Relaxed structures: Fm-3m CaF2(111) on R-3m YOF(01-12)

2 cells of CaF2(111) on 1 of YOF(01-12), with [10-1] along [2-1-10]; the film is strained by +0.0% and −1.3% in the plane and +0.7% along its normal. The learned potential PET-MAD placed the film on the substrate, for up to three pairs of terminations. DFT then relaxed up to 6 Å on each side of the interface, with the rest of the substrate held and the rest of the film rigid, and the same atoms of each slab alone.

The interface (12 Ca, 36 F, 12 O and 12 Y atoms), relaxed in r2SCAN+rVV10:
72
Lattice="3.786 0 0 0 6.6469 0 0 0 50.4" pbc="T T F"
F 1.893 1.251 7.126
O 0.002 4.604 7.267
Y 0.003 2.542 8.014
Y 1.894 5.513 8.03
F 0 0.275 8.745
O 1.895 3.366 8.854
O 1.894 5.735 10.284
F 0.003 2.275 10.367
Y 1.893 3.607 11.071
Y 0 6.623 11.145
F 1.894 1.315 11.841
O 0 4.492 11.917
O 0 0.181 13.415
F 1.893 3.334 13.474
Y 0 4.681 14.162
Y 1.893 1.065 14.264
F 0 2.412 14.952
O 1.893 5.566 15.011
O 1.893 1.259 16.511
F 0 4.412 16.57
Y 1.893 5.76 17.258
Y 0 2.143 17.36
F 1.893 3.491 18.049
O 0 6.644 18.108
O 3.786 2.333 19.607
F 1.893 5.494 19.674
Y 3.785 0.197 20.367
Y 1.893 3.213 20.45
F 0 4.566 21.148
O 1.893 1.078 21.221
O 1.892 3.44 22.681
F 0 6.559 22.796
Y 1.892 1.298 23.496
Y 3.785 4.29 23.508
O 3.785 2.209 24.262
F 1.892 5.6 24.321
F 3.785 4.486 25.821
F 1.892 1.069 25.896
Ca 3.785 2.207 26.601
Ca 1.891 5.557 26.696
F 1.892 3.345 27.411
F 3.785 6.643 27.468
F 3.785 2.211 29.002
F 1.891 5.528 29.028
Ca 3.784 0 29.813
Ca 1.891 3.313 29.795
F 1.891 1.109 30.599
F 3.784 4.427 30.597
F 1.891 3.305 32.159
F 3.784 6.628 32.159
Ca 1.891 1.094 32.955
Ca 3.784 4.417 32.955
F 3.784 2.206 33.749
F 1.891 5.529 33.749
F 1.891 1.089 35.316
F 3.784 4.413 35.316
Ca 3.784 2.201 36.111
Ca 1.891 5.525 36.111
F 1.891 3.314 36.906
F 3.784 6.637 36.906
F 3.785 2.189 38.475
F 1.892 5.512 38.475
Ca 1.889 3.3 39.276
Ca 3.782 6.623 39.276
F 1.892 1.087 40.07
F 3.785 4.41 40.07
F 1.897 3.288 41.612
F 0.004 6.612 41.612
Ca 1.896 1.073 42.414
Ca 0.003 4.397 42.414
F 0.005 2.183 43.236
F 1.898 5.506 43.236

The strained slab of Fm-3m CaF2(111) alone (12 Ca and 24 F atoms), relaxed in r2SCAN+rVV10:
36
Lattice="3.786 0 0 0 6.6469 0 0 0 30.72" pbc="T T F"
F 1.892 1.112 6.68
F 3.785 4.436 6.68
Ca 3.784 2.218 7.489
Ca 1.891 5.541 7.489
F 3.784 0.007 8.289
F 1.892 3.33 8.289
F 3.784 2.207 9.83
F 1.891 5.53 9.83
Ca 1.891 3.317 10.629
Ca 3.784 6.641 10.629
F 1.891 1.105 11.423
F 3.784 4.428 11.423
F 1.891 3.304 12.986
F 3.784 6.627 12.986
Ca 1.891 1.092 13.781
Ca 3.784 4.415 13.781
F 3.784 2.204 14.576
F 1.891 5.528 14.576
F 1.891 1.088 16.142
F 3.784 4.411 16.142
Ca 3.784 2.2 16.938
Ca 1.891 5.523 16.938
F 1.891 3.312 17.732
F 3.784 6.636 17.732
F 3.784 2.187 19.302
F 1.891 5.511 19.302
Ca 1.888 3.298 20.102
Ca 3.781 6.622 20.102
F 1.892 1.086 20.897
F 3.785 4.409 20.897
F 1.897 3.287 22.438
F 0.004 6.61 22.438
Ca 1.896 1.072 23.241
Ca 0.003 4.395 23.241
F 0.004 2.181 24.063
F 1.897 5.505 24.063
